Hexagonal ZnZr3C2 from first principles

ZnZr3C2 was modelled from MgZr3C2 (P63/mmc; itself a constructed crystal) by replacing Mg by Cd, then replacing Cd by Zn.

How was it computed?
The geometry is from r2SCAN (VASP, 520 eV cutoff) under symmetry constraints. Values from PBEsol (GPAW) and the machine-learned potential PET-OMat-S follow a separate relaxation.

Computing times, on virtual CPUs of a shared AMD EPYC server
Method | k-points | One run
r2SCAN (VASP) | 11×11×2 | not given
PBEsol (GPAW) | 11×11×2 | 34 min on 2 CPUs
PET-OMat-S | n/a | under 1 s on 1 CPU
One run is the wall time to compute the 12-atom cell from scratch, at fixed geometry with those k-points, plus any analysis of its bands, orbitals and charges, which differs between methods.

The formation energy's elemental references include diamond-cubic C. The density of states is a broadened average over interpolated bands, and can be 20% or more from the value at the Fermi level itself.

Where are the atoms?
The crystal is hexagonal (P63/mmc). Its primitive cell in fractional coordinates:
a, b, c = 3.335, 3.335, 19.688 Å; α, β, γ = 90°, 90°, 120°
C 0.3333 0.6667 0.572
C 0.6667 0.3333 0.428
C 0.6667 0.3333 0.072
C 0.3333 0.6667 0.928
Zn 0 0 0.25
Zn 0 0 0.75
Zr 0 0 0
Zr 0 0 0.5
Zr 0.3333 0.6667 0.1326
Zr 0.6667 0.3333 0.8674
Zr 0.6667 0.3333 0.6326
Zr 0.3333 0.6667 0.3674

What does the calculation predict?
Property | Method and value
Formation energy (eV/atom) | r2SCAN gives −0.799, PBEsol gives −0.715, PET-OMat-S gives −0.722
Volume per atom (Å³) | r2SCAN gives 15.81, PBEsol gives 15.31, PET-OMat-S gives 15.79
Bulk modulus (GPa) | PET-OMat-S gives 121
Density of states within 0.4 eV of E_F (states/eV per atom) | r2SCAN gives 0.49, PBEsol gives 0.54

It has no band gap in r2SCAN, and the states at the Fermi level are mainly Zr d.

What is known of its stability?
At 0 K, PET-OMat-S finds a vibration that is very soft or unstable.